Crystal record: CuNi2Si (P4/mmm)

CuNi2Si was derived from PtNi2Si (I4/mcm; itself a constructed crystal) by replacing Pt by Cu.

How was it computed?
r2SCAN: meta-GGA DFT (our DFT code), gave the structure
HSE06: hybrid DFT (our DFT code), at the r2SCAN geometry
PBEsol: plane-wave DFT (our DFT code), relaxed for itself

Computing times, on virtual CPUs of a shared AMD EPYC server
Method | k-points | One run
r2SCAN (our DFT code) | 10×10×10 | 66 s on 1 CPU
PBEsol (our DFT code) | 10×10×10 | 37 s on 1 CPU
SCAN (VASP) | 10×10×10 | not given
r2SCAN-L (VASP) | 10×10×10 | not given
HSE06 (our DFT code) | 8×8×8 | 44 s on 8 CPUs
PBEsol+DMFT (w2dynamics) | 12×12×12 | not given
One run is the wall time to compute the 8-atom cell from scratch, at fixed geometry with those k-points, plus any analysis of its bands, orbitals and charges, which differs between methods. DMFT's k-points and times are for primitive cells, which can have fewer atoms, and one run covers its bands and all the iterations of its loop.

The properties listed below are for a state with no moment on Ni. The resistivity is only the part that phonons cause in a perfect, ordered crystal, by the Boltzmann equation with harmonic phonons and no thermal expansion. In tests, half of 74 compounds measured 1.1 to 2 times r2SCAN's value, or 1.2 to 2.1 times PBEsol's, in part from their defects. A quarter measured more, carbides often several times as much, and a few about a third less than was computed. The mean over directions is the inverse of the mean conductivity, and is near a polycrystal's value. HSE06 tends to make a metal's bands too wide and its moments too large, so a GGA is often nearer to measurement. The density of states is a broadened average over interpolated bands, and can be 20% or more from the value at the Fermi level itself.

Where are the atoms?
Tetragonal, P4/mmm (No. 123), with a = 3.567 Å, c = 3.378 Å
Si 1d (1/2, 1/2, 1/2)
Ni 2f (0, 1/2, 0)
Cu 1b (0, 0, 1/2)

What is known of its stability?
At 0 K, r2SCAN finds no imaginary vibration in a supercell of 256 atoms.

What does the calculation predict?
Property | r2SCAN | HSE06 | PBEsol
Formation energy (eV/atom) | −0.309 | n/a | −0.388
Volume per atom (Å³) | 10.74 | n/a | 10.70
Resistivity from phonons at 300 K (mean over directions), in μΩ cm | 10.4 | n/a | 11.0
Bulk modulus (GPa) | n/a | n/a | 218
Density of states within 0.4 eV of E_F (states/eV per atom) | 0.48 | 0.32 | 0.51
Shear modulus (GPa) | n/a | n/a | 93

It has no band gap in r2SCAN. It has none in HSE06 either. Dynamical mean-field theory (PBEsol+DMFT in w2dynamics; U = 8.5 eV and J = 0.93 eV on Ni d) describes the paramagnet at 600 K. Such results depend on U and J. The paramagnet is a Fermi liquid. It has a mass enhancement of 1.2 and no large unscreened d moment.